Relaxed structures: amorphous SiO2/HfO2 with an oxide layer of 50% Ho and 50% Tc

Each slab has the added oxide between SiO2 below and HfO2 above. Learned potentials melted, quenched and relaxed it. DFT then relaxed only its middle, for up to 12 steps.

A slab (Hf24Ho4O116Si24Tc4), relaxed in r2SCAN:
172
Lattice="10.5 0 0 0 10.5 0 0 0 30" pbc="T T F"
O 9.89 1.242 5.036
O 2.17 0.05 5.077
O 4.675 0.869 5.102
O 7.197 1.579 5.279
O 4.207 8.718 5.438
O 5.341 3.475 5.557
Si 0.76 0.581 5.729
Si 3.661 10.243 5.706
Si 5.706 1.906 5.822
O 4.379 6.017 5.816
O 2.787 3.875 5.918
Si 8.631 1.666 6.029
Si 4.265 4.461 6.271
Si 4.683 7.5 6.428
O 0.191 9.733 6.436
O 8.65 3.185 6.618
O 0.354 4.46 6.587
O 1.183 1.843 6.654
O 6.298 7.531 6.69
Si 1.56 3.396 6.866
O 8.454 5.859 6.993
Si 9.352 4.511 7.222
O 8.646 0.603 7.271
O 3.704 10.429 7.332
O 5.608 1.663 7.439
Si 7.62 7.162 7.577
O 8.622 8.437 7.574
Si 9.533 9.768 7.578
O 3.813 7.754 7.784
O 4.452 4.374 7.895
Si 4.726 0.668 8.362
O 2.054 3.38 8.411
O 1.637 5.833 8.664
O 9.582 4.357 8.818
Si 3.595 3.365 8.941
Si 2.745 7.083 8.922
O 10.328 10.241 8.874
O 7.279 6.938 9.134
O 3.954 1.811 9.215
O 5.448 10.112 9.301
O 1.74 8.246 9.429
Si 0.384 5.181 9.605
O 3.576 6.583 10.24
O 3.754 4.002 10.396
O 0.054 6.526 10.504
Si 10.306 10.426 10.456
Si 6.758 6.928 10.66
O 5.911 5.555 10.789
Si 0.796 7.952 10.759
O 9.063 0.838 10.912
O 0.667 4.192 10.874
Si 5.372 9.729 10.886
O 1.305 0.301 10.958
Si 4.331 5.366 11.003
O 5.789 8.179 10.98
O 10.014 8.912 10.962
O 3.882 9.985 11.451
O 6.502 0.128 11.598
O 7.918 6.932 11.769
O 1.797 8.4 11.979
Si 2.327 9.98 11.982
Si 7.94 0.681 12.085
Si 0.3 4.479 12.436
O 4.142 5.159 12.604
O 7.764 2.078 12.805
O 9.279 5.016 12.872
O 8.531 10.038 13.134
O 0.378 3.047 13.199
O 1.22 5.601 13.151
Si 8.464 6.45 13.211
O 2.167 0.187 13.393
O 5.026 2.613 13.516
Si 4.304 4.1 13.806
O 9.36 7.682 13.871
Ho 8.993 2.827 14.288
O 7.346 6.046 14.283
O 2.852 3.692 14.371
O 5.059 8.548 14.546
O 6.356 0.293 14.555
Ho 1.626 1.81 14.622
Tc 9.457 9.457 14.653
O 9.931 0.863 14.812
Tc 5.543 1.649 15.014
O 5.092 4.68 15.045
Hf 1.755 5.387 15.01
O 3.828 1.028 15.192
O 3.349 6.685 15.343
O 6.846 2.816 15.406
O 0.446 9.118 15.394
O 8.746 4.37 15.8
O 0.721 3.991 15.934
O 8.312 9.309 15.856
Hf 6.849 5.007 15.966
Tc 4.483 7.891 15.95
O 0.717 6.539 16.288
O 5.701 6.781 16.497
O 2.951 8.982 16.465
O 5.363 1.473 16.938
O 1.941 1.706 16.895
Hf 3.504 0.305 17.186
Hf 9.978 5.178 17.163
O 5.205 9.197 17.257
O 5.978 3.99 17.733
O 7.931 5.77 17.677
Ho 1.495 7.99 17.946
O 3.15 6.677 18.256
O 9.796 0.473 18.463
Hf 0.779 1.709 18.524
O 10.274 3.609 18.565
O 10.254 6.806 18.613
O 1.913 10.406 18.557
O 3.834 3.432 18.705
Hf 5.892 2.173 18.849
O 4.475 0.427 19.018
Hf 6.541 5.368 19.109
Hf 6.001 9.239 19.137
O 5.657 7.19 19.168
O 7.067 0.569 19.411
O 7.368 3.291 19.689
O 7.894 8.686 19.738
Hf 3.792 6.949 20.075
O 2.284 8.252 20.098
Hf 8.93 0.017 20.167
O 2.178 2.188 20.275
Hf 9.188 3.811 20.336
Hf 9.293 7.179 20.268
Tc 3.41 3.535 20.356
O 2.503 4.997 20.442
O 7.96 5.633 20.437
Ho 2.92 10.227 20.464
O 4.939 5.133 20.64
O 9.984 1.871 20.701
O 4.899 2.341 20.729
O 4.809 8.931 20.749
O 10.194 9.001 20.791
O 10.358 5.396 20.87
O 3.753 0.161 22.433
O 9.003 0.158 22.427
O 9.013 3.648 22.428
O 3.762 3.654 22.432
O 3.755 7.163 22.436
O 9.007 7.158 22.429
O 1.031 0.158 22.627
O 6.281 0.157 22.629
O 1.04 3.655 22.621
O 6.289 3.656 22.62
O 1.033 7.157 22.628
O 6.282 7.158 22.63
Hf 5.168 1.908 22.916
Hf 10.418 1.907 22.913
Hf 5.173 5.405 22.917
Hf 10.424 5.403 22.912
Hf 5.166 8.909 22.921
Hf 10.418 8.908 22.913
Hf 2.501 0.159 24.017
Hf 7.754 0.156 24.014
Hf 2.506 3.655 24.015
Hf 7.757 3.652 24.012
Hf 2.504 7.158 24.018
Hf 7.756 7.155 24.014
O 1.354 1.911 24.442
O 3.797 1.908 24.39
O 6.606 1.909 24.441
O 9.047 1.902 24.387
O 1.36 5.405 24.441
O 3.8 5.406 24.386
O 6.612 5.404 24.441
O 9.051 5.402 24.38
O 1.354 8.908 24.441
O 3.795 8.913 24.393
O 6.607 8.907 24.444
O 9.047 8.908 24.384

A slab (Hf24Ho4O116Si24Tc4), relaxed in r2SCAN:
172
Lattice="10.5 0 0 0 10.5 0 0 0 31" pbc="T T F"
O 2.688 8.373 5.338
O 8.114 7.74 5.436
O 5.634 8.903 5.378
O 8.917 5.226 5.671
O 0.233 7.231 5.66
O 9.83 2.774 5.883
O 2.514 5.866 6.008
Si 4.132 8.754 6.04
O 7.098 3.295 6.087
Si 9.237 6.753 6.098
O 1.936 1.716 6.159
Si 1.753 7.309 6.186
Si 7.04 8.724 6.182
O 4.581 2.198 6.348
O 4.945 4.82 6.329
Si 8.638 3.799 6.384
O 7.721 10.191 6.402
O 3.812 10.216 6.648
Si 0.407 1.832 6.71
O 10.269 0.332 6.755
Si 5.612 3.394 6.752
Si 3.354 1.25 6.86
Si 3.883 5.871 6.903
O 4.424 7.41 6.928
Si 8.854 0.055 7.514
O 9.16 6.843 7.721
O 6.888 8.104 7.704
O 1.863 7.658 7.805
O 8.757 3.938 8.011
O 0.353 2.418 8.248
O 3.043 1.366 8.428
O 8.46 1.379 8.364
O 5.71 3.415 8.356
O 3.432 5.638 8.459
Si 8.254 7.881 8.576
O 9.001 9.326 8.559
Si 9.342 2.672 8.842
Si 2.546 6.866 9.083
Si 3.265 1.871 9.941
O 7.685 7.211 9.92
Si 5.733 3.526 9.954
O 3.488 7.852 9.971
O 1.484 6.183 10.147
O 4.176 3.189 10.286
O 9.26 2.818 10.433
O 6.188 5.01 10.463
O 1.832 2.184 10.646
O 6.704 2.401 10.575
O 4.026 0.654 10.682
Si 6.805 6.402 11.017
O 8.426 0.417 11.295
Si 8.116 2.033 11.326
Si 3.963 7.806 11.537
O 5.54 7.296 11.605
Si 1.695 5.819 11.723
O 9.145 8.369 11.911
O 2.08 4.299 12.102
Si 1.769 2.665 12.202
O 7.926 6.122 12.194
Si 4.007 0.353 12.272
O 2.924 6.751 12.262
O 3.767 9.225 12.281
Si 8.949 9.907 12.476
O 0.271 6.203 12.566
Si 9.245 6.966 12.701
O 8.045 2.501 12.839
O 2.793 1.387 12.863
O 5.276 0.724 13.125
O 10.355 10.276 13.093
O 0.598 2.507 13.235
O 7.778 9.886 13.643
Ho 6.836 1.531 14.201
O 9.159 7.136 14.313
Ho 1.14 0.69 14.377
O 5.414 3.474 14.653
Ho 6.916 8.338 14.875
O 6.656 5.903 14.994
O 4.848 8.247 15.035
O 2.422 9.543 15.005
Ho 0.553 5.975 15.077
O 1.893 4.174 15.306
O 2.564 6.848 15.636
Si 3.321 8.37 15.596
Tc 6.11 4.522 15.826
O 7.45 3.084 15.875
O 10.158 9.969 15.89
O 6.726 0.1 16.008
O 0.351 2.136 16.032
O 9.998 4.639 16.461
O 4.692 5.01 16.717
Tc 1.458 3.327 16.766
O 0.192 7.374 16.806
O 8.084 8.42 16.899
Tc 9.776 8.793 17.033
O 2.794 2.379 17.121
O 3.444 8.428 17.26
Hf 8.81 3.399 17.43
O 7.119 4.793 17.487
Tc 6.731 0.443 17.754
O 8.344 1.232 17.773
O 1.909 4.936 17.849
Hf 3.402 6.559 17.758
O 5.706 9.469 18.003
O 5.712 1.725 18.069
O 0.25 2.943 18.353
O 10.212 9.337 18.599
O 5.204 6.68 18.847
O 8.139 3.678 19.387
O 2.268 6.984 19.37
Hf 6.652 5.184 19.501
O 7.389 10.137 19.501
O 7.631 6.974 19.69
Hf 6.088 8.423 19.707
O 2.535 3.273 19.764
O 1.887 10.457 19.807
Hf 1.055 1.87 20.026
Hf 1.404 5.079 20.023
Hf 1.105 8.49 20.205
O 10.492 6.567 20.422
O 5.244 4.35 20.511
O 9.718 1.328 20.633
O 4.639 9.064 20.739
O 0.105 3.721 20.867
O 4.577 1.523 21.152
O 9.835 8.906 21.174
Hf 8.741 3.227 21.273
Hf 3.783 3.32 21.333
Hf 8.787 7.076 21.335
Hf 8.416 10.431 21.254
Hf 3.404 10.467 21.321
O 7.81 5.139 21.563
O 2.392 5.021 21.69
O 7.323 8.615 21.683
O 2.051 1.683 21.801
O 7.498 1.668 21.806
O 2.091 8.769 21.802
O 3.397 3.405 23.414
O 8.648 3.398 23.416
O 3.403 6.898 23.414
O 8.652 6.9 23.413
O 3.402 10.396 23.417
O 8.651 10.397 23.416
O 0.872 3.399 23.611
O 6.122 3.399 23.61
O 0.878 6.901 23.606
O 6.127 6.9 23.613
O 0.875 10.399 23.611
O 6.125 10.398 23.608
Hf 1.988 1.649 23.9
Hf 7.239 1.649 23.9
Hf 7.239 5.149 23.899
Hf 1.99 5.15 23.898
Hf 7.243 8.649 23.901
Hf 1.994 8.65 23.9
Hf 4.651 3.399 24.997
Hf 9.902 3.398 25
Hf 4.656 6.899 25
Hf 9.909 6.899 24.995
Hf 4.659 10.397 24.998
Hf 9.906 10.397 25
O 0.552 1.648 25.427
O 5.802 1.647 25.423
O 8.611 1.65 25.373
O 3.362 1.655 25.369
O 0.552 5.149 25.421
O 5.801 5.148 25.424
O 3.359 5.152 25.374
O 8.612 5.152 25.37
O 0.558 8.648 25.423
O 3.367 8.648 25.374
O 5.808 8.65 25.425
O 8.618 8.65 25.373

A slab (Hf24Ho4O116Si24Tc4), relaxed in r2SCAN:
172
Lattice="10.5 0 0 0 10.5 0 0 0 31" pbc="T T F"
O 8.064 9.692 5.325
O 6.904 7.275 5.566
O 8.141 2.042 5.766
O 1.685 6.778 5.836
O 9.667 7.594 5.841
O 1.143 9.414 5.83
O 4.306 6.373 5.963
Si 8.178 8.204 6.03
O 1.596 1.596 6.144
O 2.412 4.269 6.204
Si 8.206 0.493 6.32
Si 0.683 7.931 6.364
O 10.346 3.455 6.519
Si 2.838 5.842 6.49
Si 5.647 7.048 6.619
Si 0.858 0.258 6.712
O 9.749 0.4 6.834
Si 1.409 3.101 6.777
Si 8.802 3.103 6.843
O 8.108 4.556 7.018
O 5.395 8.51 7.348
O 6.993 0.261 7.415
O 7.948 8.412 7.651
O 6.148 6.028 7.767
O 0.767 7.976 7.994
O 2.857 6.079 8.084
Si 6.639 9.309 8.083
O 8.52 2.298 8.24
O 1.36 10.481 8.235
Si 7.375 5.182 8.335
O 1.627 2.932 8.364
O 3.814 1.368 9.034
Si 0.899 9.18 9.085
Si 2.339 1.685 9.201
O 6.852 3.969 9.269
O 8.339 6.086 9.314
Si 7.895 2.769 9.638
Si 2.92 5.63 9.631
O 6.405 9.441 9.646
O 9.943 9.596 9.677
O 4.095 4.542 9.972
O 1.527 4.995 10.255
O 1.931 9.165 10.316
O 9.194 3.369 10.405
O 1.543 1.276 10.577
O 7.19 1.722 10.648
O 3.244 6.918 10.588
Si 8.368 6.608 10.861
O 6.985 7.404 11.18
O 9.606 7.617 11.215
Si 6.706 9.005 11.162
Si 9.591 9.247 11.234
Si 1.709 10.377 11.42
Si 4.311 4.143 11.551
O 8.102 9.71 11.665
Si 1.552 4.549 11.844
O 5.552 3.244 11.91
Si 9.152 3.919 11.922
O 8.534 5.406 11.91
O 2.842 3.547 12.026
O 5.442 9.378 12.067
O 0.271 9.971 12.115
Si 6.79 2.222 12.168
Si 3.297 6.65 12.202
O 0.194 3.917 12.421
O 4.473 5.54 12.4
O 2.962 10.408 12.433
O 1.905 5.925 12.659
O 8.118 3 12.751
Si 4.143 9.441 13.01
O 3.537 7.944 13.096
O 6.343 1.187 13.27
O 4.516 9.879 14.535
O 9.273 4.504 14.915
O 9.58 1.284 14.975
O 4.318 3.091 14.975
O 5.415 5.666 14.962
O 7.837 7.519 15.037
Ho 5.688 1.236 15.249
Tc 4.307 4.654 15.715
O 2.804 5.393 15.674
O 7.421 10.275 15.949
O 2.251 8.458 16.063
O 10.064 9.327 16.068
Tc 9.107 0.21 16.168
O 0.906 3.405 16.263
Tc 10.175 4.539 16.318
Hf 3.92 9.238 16.445
O 6.885 2.542 16.52
O 0.308 6.125 16.562
Tc 7.226 7.331 16.571
O 5.608 8 16.76
O 7.158 5.647 16.931
O 4.348 0.594 17.016
O 4.821 4.492 17.422
O 9.383 0.943 17.739
O 9.104 4.21 17.723
O 8.346 7.974 17.703
Hf 6.916 3.734 17.906
Ho 1.49 7.633 17.852
O 3.299 8.847 18.392
Ho 4.235 0.97 19.224
O 2.843 6.247 19.236
O 3.041 2.853 19.314
O 5.581 2.993 19.324
O 0.45 9.018 19.282
O 8.003 2.785 19.437
O 0.157 6.205 19.475
O 8.127 6.092 19.598
O 5.424 6.206 19.574
O 5.487 9.541 19.611
O 0.009 2.739 19.674
O 8.37 9.734 19.731
Hf 4.011 4.518 19.75
Hf 9.246 1.11 19.857
Hf 4.247 7.861 19.877
Hf 9.221 7.861 19.904
Hf 9.401 4.459 19.986
O 2.593 0.489 20.552
Ho 1.665 2.552 20.992
Hf 6.62 2.71 21.133
Hf 6.736 6.141 21.144
Hf 1.484 6.184 21.068
O 2.619 7.979 21.134
Hf 1.335 9.583 21.053
Hf 6.765 9.747 21.117
O 2.676 4.587 21.241
O 7.86 1.076 21.324
O 7.804 7.912 21.347
O 0.053 0.727 21.423
O 5.337 1.039 21.439
O 7.882 4.381 21.399
O 5.292 4.416 21.504
O 0.099 4.604 21.567
O 5.333 7.898 21.611
O 10.496 7.87 21.561
O 1.205 2.687 23.213
O 6.461 2.684 23.221
O 1.21 6.183 23.213
O 6.461 6.177 23.218
O 1.205 9.68 23.212
O 6.455 9.686 23.22
O 3.931 2.683 23.406
O 9.181 2.687 23.417
O 3.933 6.183 23.415
O 9.182 6.186 23.41
O 3.929 9.686 23.415
O 9.175 9.683 23.404
Hf 5.046 0.935 23.704
Hf 10.291 0.933 23.693
Hf 5.048 4.432 23.701
Hf 10.296 4.437 23.698
Hf 5.043 7.934 23.701
Hf 10.295 7.937 23.695
Hf 2.458 2.683 24.797
Hf 7.709 2.684 24.808
Hf 2.457 6.182 24.801
Hf 7.711 6.183 24.803
Hf 2.455 9.683 24.799
Hf 7.709 9.682 24.802
O 1.158 0.933 25.166
O 3.6 0.938 25.225
O 6.412 0.937 25.18
O 8.853 0.929 25.221
O 1.16 4.438 25.175
O 3.602 4.429 25.22
O 6.412 4.433 25.179
O 8.855 4.438 25.226
O 1.162 7.935 25.17
O 3.603 7.932 25.225
O 6.414 7.933 25.171
O 8.856 7.936 25.223

A slab (Hf24Ho4O116Si24Tc4), relaxed in r2SCAN:
172
Lattice="10.5 0 0 0 10.5 0 0 0 31" pbc="T T F"
O 3.106 8.949 5.388
O 0.48 10.253 5.417
O 5.95 8.423 5.539
O 4.925 0.256 5.869
O 8.492 9.428 5.976
O 8.967 1.576 6.117
Si 4.584 9.181 6.066
Si 1.683 9.349 6.111
O 7.892 6.78 6.214
Si 9.61 0.079 6.295
Si 7.364 8.308 6.383
O 0.907 7.991 6.505
O 6.48 2.259 6.632
O 8.209 4.13 6.808
O 10.202 5.732 6.927
Si 8.014 2.541 7.04
Si 5.309 1.259 7.073
Si 8.597 5.654 7.158
O 3.987 2.076 7.441
O 2.145 10.183 7.423
Si 0.682 6.831 7.583
O 4.511 8.769 7.66
O 10.131 0.107 7.853
O 2.105 6.207 7.954
O 7.072 8.589 7.967
O 5.833 0.377 8.335
Si 1.116 0.447 8.416
O 1.533 2.036 8.401
O 8.243 2.182 8.611
Si 3.064 2.583 8.639
Si 5.747 9.278 8.605
O 3.358 4.165 8.707
O 8.265 6.064 8.708
O 0.012 7.313 8.988
Si 2.675 5.5 9.274
O 3.953 6.45 9.703
Si 9.277 6.644 9.8
O 1.286 10.436 9.934
O 3.663 1.848 9.979
O 5.456 8.721 10.065
Si 7.595 2.122 10.188
O 6.102 2.843 10.442
O 9.753 5.325 10.58
O 1.805 5.364 10.598
Si 4.336 7.689 10.655
O 8.682 7.769 10.787
O 2.982 8.576 10.841
O 7.376 0.627 10.858
O 8.796 2.883 11.035
Si 4.601 2.54 11.119
Si 1.742 9.506 11.154
O 3.601 3.774 11.559
Si 9.607 4.142 11.64
O 0.497 8.668 11.673
Si 2.226 4.544 11.939
O 4.927 7.125 12.034
Si 9.46 8.407 12.076
O 0.676 3.842 12.202
Si 7.281 10.465 12.4
O 4.75 1.66 12.466
O 2.183 10.457 12.464
O 8.756 9.771 12.556
O 6.24 9.233 12.743
O 8.837 4.737 12.92
O 9.573 7.253 13.186
O 2.487 5.272 13.331
Si 5.79 7.713 13.303
O 7.065 1.244 13.394
O 7.083 6.696 13.491
Si 5.641 2.006 13.842
Si 8.558 6.123 13.792
O 0.704 1.859 13.93
Tc 1.433 0.352 14.074
O 5.542 3.616 14.082
Ho 0.689 4.777 14.529
O 0.282 9.722 14.49
O 4.827 7.372 14.577
O 9.432 3.166 15.123
Ho 4.256 4.939 15.137
O 5.175 1.355 15.232
O 9.214 5.707 15.189
O 1.153 7.01 15.172
O 6.761 8.799 15.317
O 2.504 0.495 15.393
O 2.212 3.904 15.659
O 9.207 8.007 16.253
O 5.846 6.046 16.384
Tc 5.964 7.796 16.448
O 8.369 1.158 16.624
Tc 0.233 7.421 16.582
Tc 9.108 2.686 16.705
Ho 2.691 2.236 17.024
Ho 5.908 1.884 17.2
O 4.397 3.642 17.187
O 4.56 8.56 17.172
O 7.845 3.682 17.384
O 0.999 8.772 17.351
O 0.392 5.954 17.541
O 0.078 2.776 17.632
O 4.192 0.838 17.796
O 7.095 8.047 17.765
O 6.513 0.545 18.943
O 2.038 0.461 19.046
O 2.404 3.127 19.007
Hf 4.06 9.735 19.019
O 9.477 8.154 19.14
O 9.436 0.199 19.213
O 5.93 3.067 19.196
O 2.521 5.616 19.193
O 5.864 5.652 19.245
Hf 0.821 4.49 19.343
O 9.341 5.173 19.335
O 2.537 8.464 19.346
Hf 4.19 4.261 19.374
Hf 7.71 9.351 19.448
Hf 7.472 4.42 19.54
Hf 0.665 9.388 19.504
O 5.718 8.708 19.598
O 0.47 2.754 20.509
Hf 5.959 1.554 20.631
Hf 2.355 1.656 20.61
O 7.899 2.729 20.607
Hf 9.425 6.806 20.711
O 4.196 0.273 20.844
Hf 9.436 1.434 20.778
O 4.119 2.75 20.799
Hf 2.519 6.956 20.787
Hf 5.783 7.025 20.816
O 7.708 7.935 20.922
O 0.656 7.955 20.981
O 0.72 5.427 21.112
O 0.687 0.196 21.202
O 7.648 0.168 21.195
O 4.174 5.424 21.157
O 7.616 5.451 21.226
O 4.116 7.951 21.331
O 2.413 1.31 22.831
O 5.914 1.309 22.834
O 9.414 1.31 22.834
O 2.415 6.561 22.84
O 5.914 6.557 22.837
O 9.418 6.561 22.837
O 2.418 4.034 23.029
O 5.917 4.03 23.031
O 9.418 4.034 23.034
O 2.417 9.282 23.032
O 5.918 9.28 23.029
O 9.416 9.282 23.031
Hf 0.667 5.149 23.322
Hf 4.168 5.148 23.319
Hf 7.667 5.146 23.319
Hf 0.666 10.397 23.315
Hf 4.168 10.395 23.314
Hf 7.668 10.397 23.317
Hf 2.417 2.559 24.417
Hf 5.916 2.558 24.42
Hf 9.417 2.559 24.42
Hf 2.416 7.811 24.424
Hf 5.916 7.81 24.421
Hf 9.416 7.81 24.421
O 0.666 1.264 24.787
O 4.166 1.263 24.785
O 7.667 1.263 24.791
O 0.669 3.704 24.844
O 4.167 3.705 24.845
O 7.665 3.704 24.846
O 0.666 6.515 24.795
O 4.168 6.514 24.793
O 7.667 6.514 24.79
O 0.666 8.958 24.844
O 4.168 8.956 24.845
O 7.665 8.955 24.845

A slab (Hf24Ho4O116Si24Tc4), relaxed in r2SCAN:
172
Lattice="10.5 0 0 0 10.5 0 0 0 31" pbc="T T F"
O 5.563 3.87 5.308
O 8.309 4.967 5.322
O 2.836 3.386 5.542
O 0.028 6.51 5.581
O 0.514 9.245 5.697
O 0.252 3.848 5.805
O 1.137 1.319 6
Si 7.028 4.199 6.01
Si 9.777 5.136 6.044
O 6.629 0.207 6.202
O 9.182 0.542 6.221
O 7.637 2.713 6.218
Si 4.324 3.213 6.184
O 4.456 1.588 6.313
Si 1.472 2.885 6.278
Si 0.607 7.782 6.412
O 4.326 9.26 6.361
Si 0.201 0.11 6.533
Si 7.81 1.194 6.718
O 2.194 7.564 6.73
Si 5.103 0.162 6.754
O 6.644 5.121 7.305
Si 3.623 8.075 7.3
O 4.559 6.758 7.514
O 4.365 4.037 7.606
O 9.522 5.233 7.631
O 10.154 7.907 7.735
O 1.792 2.909 7.87
Si 5.218 5.362 8.073
O 0.399 10.289 8.154
O 7.838 1.337 8.319
O 5.194 0.178 8.362
O 3.38 8.829 8.726
Si 10.381 8.952 8.967
Si 9.358 4.803 9.152
O 8.052 3.863 9.354
Si 1.454 3.07 9.465
Si 4.5 9.756 9.486
Si 7.854 2.272 9.623
O 0.08 3.871 9.569
O 5.503 5.507 9.644
O 9.052 9.232 9.836
O 0.834 8.07 9.969
O 2.576 4.016 10.149
O 9.429 6.109 10.092
O 5.668 8.836 10.134
O 9.045 1.702 10.505
O 1.157 1.769 10.457
O 6.506 2.168 10.519
O 3.887 0.199 10.651
Si 0.099 6.921 10.9
Si 5.302 5.699 11.24
Si 10.345 1.405 11.378
Si 2.469 4.938 11.508
O 1.155 5.89 11.503
O 3.736 5.946 11.514
Si 9.132 9.175 11.479
Si 6.135 8.603 11.673
O 6.1 6.982 11.86
O 10.166 10.366 11.875
Si 6.229 2.766 11.999
O 5.749 4.308 11.965
O 9.789 7.785 12.008
O 7.605 9.224 11.992
Si 4.219 0.308 12.243
O 5.036 1.784 12.589
O 5.129 9.503 12.591
O 10.218 2.272 12.75
O 2.463 3.98 12.775
O 7.572 2.728 12.915
O 2.936 0.557 13.142
Si 8.995 2.842 13.678
O 9.537 4.483 13.782
Ho 3.082 2.456 13.996
O 1.119 6.046 14.768
O 4.902 3.392 15.123
Tc 0.257 4.676 15.111
O 9.004 2.435 15.195
O 1.367 3.37 15.269
O 0.076 8.575 15.455
O 5.238 9.567 15.643
O 3.427 1.533 16.352
O 10.011 4.924 16.637
O 8.392 7.418 16.554
Tc 4.785 2.622 16.668
O 8.723 10.189 16.711
O 5.149 7.049 16.751
Tc 9.63 8.705 16.828
O 6.195 1.759 17.052
Tc 5.193 8.702 17.09
Ho 8.685 2.013 17.369
O 0.248 2.195 17.817
O 4.239 3.709 17.84
O 7.597 4.038 17.932
O 0.4 9.642 17.909
Ho 1.84 0.799 17.978
O 6.623 9.074 17.989
O 3.748 9.234 17.975
Hf 8.525 5.883 18.093
O 10.086 7.45 18.254
O 7.846 6.956 19.513
O 8.668 2.094 19.589
O 2.316 2.158 19.595
O 9.195 4.878 19.732
O 5.459 2.312 19.814
Ho 0.331 3.393 19.82
O 1.974 10.142 19.844
O 2.09 4.768 19.877
O 1.998 7.603 19.862
O 5.285 7.567 19.871
Hf 0.316 8.806 19.93
O 8.86 9.709 19.919
O 5.44 4.805 19.963
Hf 7.12 3.474 20.091
O 5.378 10.058 20.057
Hf 7.002 8.746 20.241
Hf 3.773 3.568 20.257
Hf 3.665 8.725 20.288
O 10.442 7.289 21.22
Hf 8.92 0.806 21.31
Hf 1.976 0.942 21.441
Hf 5.467 0.981 21.437
O 0.191 1.941 21.37
Hf 1.844 6.129 21.352
Hf 8.854 6.093 21.418
Hf 5.398 6.207 21.422
O 7.235 2.058 21.616
O 3.701 2.107 21.708
O 3.631 7.283 21.729
O 7.255 4.73 21.765
O 7.14 7.366 21.785
O 0.236 9.965 21.762
O 0.178 4.826 21.865
O 3.685 4.787 21.88
O 3.597 10.033 21.874
O 7.185 10.058 21.858
O 1.92 0.664 23.507
O 5.425 0.662 23.506
O 8.924 0.666 23.507
O 1.929 5.915 23.52
O 5.428 5.914 23.52
O 8.931 5.919 23.526
O 1.924 3.388 23.711
O 5.427 3.387 23.708
O 8.927 3.391 23.715
O 1.929 8.635 23.703
O 5.427 8.633 23.704
O 8.928 8.637 23.712
Hf 0.177 4.506 24.008
Hf 3.677 4.503 24
Hf 7.177 4.505 24.005
Hf 0.179 9.753 23.988
Hf 3.678 9.751 23.986
Hf 7.176 9.751 23.99
Hf 1.924 1.913 25.095
Hf 5.425 1.913 25.093
Hf 8.924 1.913 25.096
Hf 1.93 7.168 25.102
Hf 5.428 7.167 25.103
Hf 8.93 7.17 25.108
O 0.172 0.618 25.463
O 3.675 0.62 25.458
O 7.174 0.618 25.463
O 0.175 3.059 25.529
O 3.675 3.061 25.524
O 7.174 3.06 25.527
O 0.185 5.872 25.483
O 3.68 5.871 25.475
O 7.178 5.872 25.48
O 0.182 8.316 25.522
O 3.679 8.316 25.523
O 7.176 8.315 25.524
